Relaxed surfaces of Sr3InCrO6 (R-3c)

Miller indices refer to the conventional cell with roughly a = 9.6 Å, c = 11.2 Å. A slab's termination, or an adsorbate's site, needn't be the most stable one. Unless it was free, the lattice is the bulk crystal's, which may come from another functional.

A (01-12) slab with Cr4In4Sr2O4 beyond the crystal's formula (Cr12In12O52Sr26), relaxed in r2SCAN:
102
Lattice="6.7192 0 0 0 19.3777 0 0 0 29.3452" pbc="T T F"
Cr 0.424 16.256 7.886
O 5.357 16.754 7.901
O 1.979 17.309 7.921
Cr 3.777 17.786 7.911
In 1.615 4.875 9.791
In 1.514 14.608 9.891
In 4.815 0.019 9.95
In 4.727 9.656 9.951
Sr 1.199 8.294 10.145
Sr 4.687 15.79 10.154
Sr 1.299 18.224 10.181
O 6.646 0.92 10.621
O 6.695 10.65 10.566
O 3.352 13.682 10.565
O 3.2 3.789 10.744
O 5.776 8.158 11.213
O 2.428 16.226 11.18
O 5.764 17.746 11.198
O 2.19 6.447 11.296
Sr 5.383 3.272 11.642
Sr 2.12 11.48 11.68
Sr 5.478 12.643 11.702
Sr 2.005 1.941 11.799
O 0.976 13.949 11.926
O 4.277 0.612 11.996
O 4.37 10.405 12.092
O 0.89 4.169 12.174
Cr 6.261 9.721 12.297
Cr 2.878 14.558 12.313
Cr 6.182 0.021 12.358
Cr 2.764 4.855 12.372
O 1.461 9.132 12.479
O 4.773 15.173 12.583
O 1.364 18.765 12.627
O 4.661 5.442 12.723
Sr 0.149 6.547 12.944
Sr 3.647 7.847 12.856
Sr 0.25 16.298 12.993
Sr 3.59 17.645 13.004
O 0.101 11.333 13.414
O 3.389 12.983 13.409
O 6.67 1.564 13.501
O 3.29 3.235 13.544
O 5.899 8.786 14.026
O 2.471 15.469 14.053
O 5.784 18.438 14.081
O 2.359 5.769 14.155
In 1.117 9.672 14.601
Sr 4.441 10.914 14.643
In 4.404 14.497 14.649
In 0.983 0.037 14.696
Sr 4.334 1.348 14.66
Sr 0.946 3.619 14.702
In 4.27 4.861 14.744
Sr 1.053 13.185 14.685
O 3.028 8.764 15.19
O 6.207 5.747 15.319
O 6.323 15.473 15.264
O 2.916 18.442 15.293
O 2.097 11.298 15.801
O 5.436 12.969 15.844
O 1.998 1.55 15.937
O 5.287 3.2 15.931
Sr 1.797 16.266 16.341
Sr 5.238 7.987 16.401
Sr 5.137 17.613 16.353
Sr 1.74 6.686 16.49
O 0.726 9.092 16.622
O 4.023 15.146 16.718
O 0.615 18.738 16.762
O 3.926 5.401 16.866
Cr 5.845 4.812 17.048
Cr 2.624 9.678 16.973
Cr 5.924 14.512 16.987
Cr 2.509 19.353 17.032
O 4.498 10.364 17.172
O 1.017 4.128 17.254
O 1.11 13.922 17.349
O 4.411 0.584 17.419
Sr 3.382 12.592 17.547
Sr 6.628 1.89 17.643
Sr 3.268 3.053 17.665
Sr 0.004 11.261 17.703
O 3.198 8.086 18.049
O 6.33 6.375 18.132
O 6.343 16.165 18.147
O 2.96 17.685 18.165
O 2.187 10.744 18.601
O 5.461 13.613 18.724
O 2.035 0.851 18.78
O 5.412 3.883 18.78
Sr 4.189 6.239 19.201
Sr 4.089 15.687 19.164
Sr 0.7 18.121 19.191
In 0.661 4.877 19.394
In 0.572 14.515 19.395
In 3.873 19.303 19.454
In 3.772 9.658 19.554
Cr 1.61 16.125 21.435
O 3.408 16.602 21.425
O 0.031 17.157 21.444
Cr 4.963 17.655 21.459

A (01-12) slab with Cr4In2Sr2O4 beyond the crystal's formula (Cr8In6O28Sr14, net moment 2 μB), relaxed in r2SCAN:
56
Lattice="6.7192 0 0 0 9.6888 0 0 0 29.3452" pbc="T T F"
Cr 5.456 7.938 7.464
Cr 2.198 6.823 7.594
O 4.129 6.765 7.725
O 0.458 7.671 7.832
In 4.716 0.065 9.905
In 1.373 4.787 9.888
Sr 4.554 6.061 10.05
Sr 1.157 8.456 10.092
O 6.632 0.931 10.64
O 3.289 3.915 10.642
O 2.327 6.472 11.194
O 5.666 8.065 11.183
Sr 2.078 1.837 11.742
Sr 5.446 3.023 11.746
O 4.313 0.668 12.123
O 0.966 4.177 12.142
Cr 2.83 4.85 12.337
Cr 6.178 9.687 12.341
O 4.738 5.469 12.576
O 1.363 9.063 12.576
Sr 0.224 6.589 12.963
Sr 3.579 7.934 12.957
O 0.012 1.57 13.475
O 3.38 3.274 13.477
O 2.461 5.789 14.089
O 5.809 8.745 14.084
Sr 4.368 1.29 14.673
Sr 1.019 3.555 14.673
In 4.377 4.857 14.672
In 1.01 9.676 14.673
O 6.297 5.788 15.261
O 2.926 8.745 15.256
O 2.007 1.571 15.868
O 5.376 3.275 15.87
Sr 1.808 6.599 16.389
Sr 5.163 7.945 16.383
O 4.024 5.47 16.77
O 0.649 9.064 16.769
Cr 5.929 4.846 17.005
Cr 2.557 9.683 17.009
O 4.421 0.667 17.203
O 1.075 4.177 17.222
Sr 6.66 1.821 17.599
Sr 3.309 3.007 17.603
O 6.44 6.468 18.162
O 3.06 8.061 18.151
O 2.098 0.929 18.703
O 5.474 3.914 18.705
Sr 4.231 6.078 19.254
Sr 0.833 8.472 19.296
In 0.671 4.779 19.44
In 4.014 0.057 19.458
O 4.93 6.862 21.513
O 1.258 7.768 21.621
Cr 3.19 7.711 21.751
Cr 6.651 6.595 21.881

A (01-12) slab with Cr2Sr4O8 beyond the crystal's formula (Cr6In4O32Sr16), relaxed in r2SCAN:
58
Lattice="6.7192 0 0 0 9.6888 0 0 0 28.179" pbc="T T F"
O 0.027 1.143 7.945
O 3.386 3.701 7.946
Sr 2.294 1.602 8.638
Sr 5.655 3.238 8.639
O 4.401 0.509 9.293
O 1.043 4.338 9.293
Cr 6.239 0.246 9.371
Cr 2.88 4.597 9.37
O 4.689 5.519 9.689
O 1.332 9.014 9.69
Sr 0.219 6.574 10.129
Sr 3.578 7.96 10.129
O 6.711 1.573 10.635
O 3.351 3.271 10.635
O 2.448 5.839 11.141
O 5.808 8.693 11.141
Sr 4.378 1.306 11.766
Sr 1.018 3.538 11.766
In 4.353 4.9 11.764
In 0.994 9.633 11.763
O 6.305 5.795 12.363
O 2.946 8.738 12.363
O 2.002 1.547 12.947
O 5.361 3.297 12.947
Sr 1.817 6.617 13.48
Sr 5.177 7.917 13.48
O 4.026 5.499 13.864
O 0.666 9.034 13.863
Cr 2.56 0 14.09
Cr 5.92 4.844 14.09
O 4.455 0.654 14.316
O 1.095 4.19 14.315
Sr 6.663 1.772 14.699
Sr 3.304 3.072 14.699
O 6.479 6.392 15.232
O 3.119 8.141 15.232
O 2.175 0.951 15.816
O 5.535 3.894 15.816
In 4.127 0.055 16.416
In 0.768 4.789 16.415
Sr 4.103 6.151 16.413
Sr 0.743 8.383 16.413
O 6.032 0.995 17.038
O 2.673 3.85 17.038
O 1.77 6.418 17.544
O 5.129 8.116 17.544
Sr 1.543 1.729 18.05
Sr 4.902 3.115 18.05
O 3.789 0.675 18.489
O 0.432 4.17 18.49
Cr 2.241 5.092 18.809
Cr 5.601 9.443 18.808
O 4.078 5.351 18.886
O 0.72 9.18 18.886
Sr 6.186 6.451 19.54
Sr 2.826 8.086 19.541
O 1.735 5.988 20.233
O 5.094 8.545 20.234

A (01-12) slab with Sr2 beyond the crystal's formula (Cr6In6O36Sr20), relaxed in r2SCAN:
68
Lattice="6.7192 0 0 0 9.6888 0 0 0 29.3452" pbc="T T F"
In 1.402 4.822 7.638
Sr 4.657 6.078 7.941
Sr 1.066 8.507 7.887
O 3.321 3.927 8.284
O 0.147 0.959 8.38
O 2.411 6.509 8.784
O 5.762 7.955 8.884
Sr 5.468 2.841 9.315
Sr 2.137 1.801 9.502
O 0.974 4.215 9.74
O 4.317 0.68 9.889
Cr 2.861 4.847 10.018
Cr 6.156 9.685 9.952
O 4.757 5.446 10.244
O 1.379 9.009 10.252
Sr 3.622 8.009 10.62
Sr 0.247 6.61 10.696
O 0.03 1.565 11.154
O 3.36 3.303 11.164
O 2.477 5.802 11.736
O 5.817 8.732 11.76
In 1.002 9.675 12.334
Sr 4.395 1.295 12.359
Sr 1.003 3.543 12.356
In 4.38 4.847 12.351
O 6.3 5.773 12.936
O 2.932 8.754 12.932
O 2.015 1.574 13.539
O 5.379 3.274 13.545
Sr 5.172 7.921 14.046
Sr 1.824 6.628 14.051
O 4.025 5.481 14.44
O 0.664 9.053 14.436
Cr 2.56 0 14.673
Cr 5.92 4.844 14.673
O 4.457 0.636 14.909
O 1.096 4.207 14.905
Sr 6.669 1.768 15.299
Sr 3.297 3.061 15.294
O 6.461 6.414 15.8
O 3.105 8.114 15.806
O 2.189 0.935 16.413
O 5.54 3.915 16.409
In 4.118 0.014 17.011
In 0.741 4.842 16.994
Sr 4.118 6.146 16.989
Sr 0.726 8.394 16.987
O 6.023 0.957 17.585
O 2.644 3.887 17.609
O 1.761 6.386 18.181
O 5.091 8.124 18.191
Sr 4.874 3.079 18.65
Sr 1.499 1.68 18.725
O 3.742 0.68 19.093
O 0.364 4.243 19.101
Cr 2.26 4.841 19.327
Cr 5.684 0.004 19.393
O 0.804 9.009 19.457
O 4.147 5.474 19.605
Sr 2.984 7.888 19.843
Sr 6.372 6.848 20.03
O 6.078 1.733 20.461
O 2.71 3.18 20.561
O 4.974 8.729 20.966
O 1.8 5.762 21.061
Sr 0.464 3.611 21.404
Sr 4.055 1.182 21.458
In 3.719 4.867 21.708

A (01-12) slab with CrInSr3O4 beyond the crystal's formula (Cr6In6O34Sr18), relaxed in r2SCAN:
64
Lattice="6.7192 0 0 0 9.6888 0 0 0 29.3452" pbc="T T F"
In 1.38 4.739 7.661
Sr 4.59 6.185 7.91
O 3.319 3.812 8.325
O 2.4 6.314 8.878
O 5.54 8.001 9.046
Sr 2.202 1.699 9.513
Sr 5.398 3.021 9.535
O 0.974 4.1 9.794
O 4.342 0.696 9.868
Cr 2.854 4.768 10.019
Cr 6.042 9.504 10.062
O 4.776 5.368 10.231
O 1.293 9.037 10.281
Sr 0.281 6.602 10.538
Sr 3.475 7.962 10.564
O 0.031 1.56 11.07
O 3.385 3.22 11.19
O 2.486 5.754 11.748
O 5.786 8.778 11.798
In 1.018 0.016 12.33
Sr 4.396 1.276 12.401
Sr 1.021 3.546 12.354
In 4.387 4.852 12.355
O 6.301 5.782 12.919
O 2.942 8.756 12.933
O 2.016 1.577 13.547
O 5.392 3.27 13.545
Sr 1.813 6.622 14.025
Sr 5.163 7.904 14.039
O 4.025 5.476 14.442
O 0.664 9.056 14.418
Cr 2.56 0 14.673
Cr 5.92 4.844 14.673
O 4.457 0.633 14.927
O 1.096 4.213 14.903
Sr 6.677 1.785 15.306
Sr 3.308 3.067 15.32
O 6.448 6.419 15.801
O 3.105 8.111 15.798
O 2.179 0.933 16.412
O 5.539 3.907 16.426
Sr 0.725 8.413 16.944
In 0.734 4.837 16.99
Sr 4.1 6.142 16.992
In 4.102 9.672 17.015
O 6.054 0.91 17.547
O 2.635 3.935 17.597
O 1.736 6.469 18.155
O 5.09 8.128 18.275
Sr 1.646 1.727 18.782
Sr 4.84 3.087 18.808
O 3.828 0.652 19.065
O 0.345 4.321 19.114
Cr 5.798 0.185 19.283
Cr 2.267 4.921 19.327
O 0.779 8.993 19.477
O 4.147 5.589 19.551
Sr 6.442 6.667 19.81
Sr 2.919 7.99 19.832
O 6.3 1.687 20.299
O 2.721 3.374 20.467
O 1.802 5.877 21.02
Sr 0.531 3.504 21.435
In 3.741 4.95 21.684

A (01-12) slab with In4Sr2O2 beyond the crystal's formula (Cr8In12O50Sr26), relaxed in r2SCAN:
96
Lattice="9.6888 0 0 0 13.4383 0 0 0 27.0866" pbc="T T F"
O 1.158 13 8.085
In 9.66 5.019 8.721
In 4.909 1.805 8.843
In 4.849 8.497 8.864
Sr 3.373 12.071 8.949
Sr 1.267 1.791 8.97
Sr 3.578 5.323 9.042
In 0.064 11.601 8.952
O 5.745 13.292 9.45
O 8.793 3.095 9.493
O 5.807 6.513 9.485
O 8.65 9.99 9.533
O 1.669 4.107 10.03
O 3.245 0.831 10.076
O 3.322 7.423 10.128
O 1.628 10.901 10.214
Sr 7.992 7.773 10.501
Sr 7.863 1.035 10.648
Sr 6.714 4.403 10.605
Sr 6.631 11.116 10.607
O 9.056 5.488 10.9
O 9.022 12.267 10.94
O 5.542 2.155 10.982
O 5.56 8.846 10.994
Cr 4.839 0.279 11.183
Cr 0.032 3.611 11.176
Cr 4.912 6.959 11.213
Cr 9.685 10.324 11.289
O 0.645 1.722 11.432
O 4.272 5.044 11.416
O 4.197 11.821 11.376
O 0.578 8.46 11.592
Sr 3.046 9.537 11.717
Sr 1.723 6.298 11.787
Sr 3.091 2.874 11.853
Sr 1.747 12.949 11.894
O 8.133 3.089 12.33
O 6.413 13.147 12.309
O 6.475 6.4 12.355
O 8.092 9.839 12.367
O 3.908 0.652 12.926
O 0.947 4.007 12.933
O 3.941 7.308 12.953
O 0.897 10.756 13.025
In 9.686 2.102 13.548
In 4.847 5.416 13.539
Sr 8.421 5.443 13.533
Sr 6.153 8.788 13.512
In 4.845 12.13 13.47
Sr 6.112 2.075 13.554
In -0.001 8.826 13.616
Sr 8.38 12.168 13.574
O 0.904 0.21 14.133
O 3.948 10.201 14.062
O 3.897 3.512 14.154
O 0.937 6.866 14.16
O 8.058 1.118 14.731
O 6.442 11.118 14.72
O 6.4 4.429 14.756
O 8.121 7.809 14.777
Sr 1.753 4.644 15.234
Sr 3.098 8.007 15.193
Sr 3.122 1.221 15.299
Sr 1.799 11.42 15.37
O 4.266 12.497 15.495
O 0.573 2.475 15.671
O 4.2 5.796 15.654
O 0.648 9.135 15.711
Cr 4.848 10.632 15.798
Cr 9.621 0.56 15.873
Cr 4.812 3.907 15.91
Cr 0.005 7.239 15.904
O 8.991 5.363 16.105
O 5.511 8.69 16.146
O 8.973 12.111 16.093
O 5.478 2.03 16.186
Sr 6.671 6.483 16.439
Sr 7.819 3.115 16.482
Sr 7.903 9.84 16.48
Sr 6.542 13.184 16.585
O 3.216 10.055 16.872
O 1.523 0.096 16.959
O 1.599 6.687 17.011
O 3.175 3.411 17.056
O 8.726 1.005 17.601
O 5.74 4.423 17.593
O 8.788 7.664 17.637
O 5.884 10.967 17.553
Sr 1.267 2.195 18.045
Sr 3.577 5.727 18.117
Sr 1.471 8.885 18.138
In 4.781 9.355 18.134
In 9.624 5.713 18.244
In 9.684 12.459 18.223
In 4.873 2.499 18.366
O 3.687 7.957 19.001

A (01-12) slab with In2Sr2 beyond the crystal's formula (Cr4In6O24Sr14, net moment 2 μB), relaxed in r2SCAN:
48
Lattice="6.7192 0 0 0 9.6888 0 0 0 24.6968" pbc="T T F"
In 1.352 4.912 7.453
In 4.692 0.079 7.627
Sr 4.494 6.083 7.786
Sr 1.221 8.404 7.819
O 6.657 0.904 8.287
O 3.227 3.956 8.311
O 5.7 8.05 8.814
O 2.3 6.504 8.953
Sr 2.063 1.893 9.394
Sr 5.466 3.066 9.405
O 4.32 0.671 9.774
O 0.951 4.183 9.904
Cr 6.203 0 9.998
Cr 2.792 4.858 10.024
O 4.716 5.495 10.229
O 1.379 9.073 10.211
Sr 0.218 6.565 10.638
Sr 3.585 7.937 10.659
O 0.018 1.563 11.134
O 3.395 3.279 11.149
O 5.834 8.745 11.746
O 2.47 5.785 11.799
Sr 4.37 1.301 12.326
In 1.017 9.681 12.345
Sr 1.017 3.543 12.371
In 4.371 4.853 12.352
O 2.918 8.748 12.898
O 6.272 5.789 12.951
O 1.993 1.565 13.547
O 5.369 3.282 13.562
Sr 1.803 6.596 14.038
Sr 5.169 7.968 14.059
O 4.008 5.46 14.486
O 0.672 9.039 14.468
Cr 5.903 4.845 14.699
Cr 2.595 9.676 14.673
O 4.437 0.662 14.792
O 1.068 4.173 14.923
Sr 6.641 1.778 15.291
Sr 3.324 2.951 15.303
O 3.088 8.03 15.744
O 6.406 6.484 15.883
O 2.16 0.888 16.385
O 5.45 3.941 16.41
Sr 4.166 6.129 16.878
Sr 0.893 8.451 16.911
In 0.696 4.765 17.069
In 4.036 9.622 17.244

A (01-12) slab with In2 beyond the crystal's formula (Cr6In8O36Sr18, net moment 2 μB), relaxed in r2SCAN:
68
Lattice="6.7192 0 0 0 9.6888 0 0 0 29.3452" pbc="T T F"
In 1.528 4.839 7.532
In 4.682 0.028 7.679
Sr 1.157 8.405 7.87
O 6.665 0.953 8.293
O 3.236 3.86 8.512
O 5.742 8.172 8.921
O 2.239 6.423 9.022
Sr 5.439 3.135 9.362
Sr 2.06 1.836 9.463
O 0.936 4.212 9.727
O 4.336 0.73 9.821
Cr 6.212 0.059 10.021
Cr 2.811 4.903 9.984
O 1.409 9.086 10.215
O 4.673 5.473 10.351
Sr 0.136 6.573 10.611
Sr 3.646 7.92 10.558
O 0.052 1.615 11.161
O 3.31 3.313 11.172
O 2.399 5.742 11.726
O 5.843 8.783 11.765
In 1.035 0 12.342
Sr 4.378 1.309 12.346
Sr 1.005 3.563 12.368
In 4.352 4.841 12.374
O 6.296 5.786 12.946
O 2.942 8.751 12.915
O 2.024 1.575 13.549
O 5.369 3.27 13.549
Sr 1.804 6.633 14.028
Sr 5.177 7.925 14.04
O 4.016 5.484 14.437
O 0.671 9.052 14.44
Cr 2.56 0 14.673
Cr 5.92 4.844 14.673
O 4.45 0.637 14.905
O 1.105 4.204 14.908
Sr 6.663 1.764 15.305
Sr 3.317 3.056 15.317
O 6.471 6.419 15.796
O 3.097 8.114 15.797
O 2.179 0.938 16.431
O 5.544 3.902 16.399
In 4.086 0 17.004
In 0.769 4.847 16.971
Sr 4.116 6.126 16.978
Sr 0.742 8.38 16.999
O 5.997 0.906 17.58
O 2.722 3.947 17.619
O 1.811 6.376 18.173
O 5.069 8.074 18.184
Sr 4.985 3.116 18.734
Sr 1.475 1.769 18.787
O 0.448 4.216 18.994
O 3.712 0.602 19.13
Cr 5.628 9.63 19.324
Cr 2.31 4.786 19.361
O 0.785 8.958 19.524
O 4.185 5.477 19.619
Sr 3.061 7.852 19.882
Sr 6.401 6.553 19.984
O 2.882 3.266 20.323
O 6.098 1.517 20.424
O 1.885 5.829 20.833
O 5.175 8.736 21.052
Sr 3.964 1.284 21.476
In 0.439 9.661 21.666
In 3.593 4.85 21.813
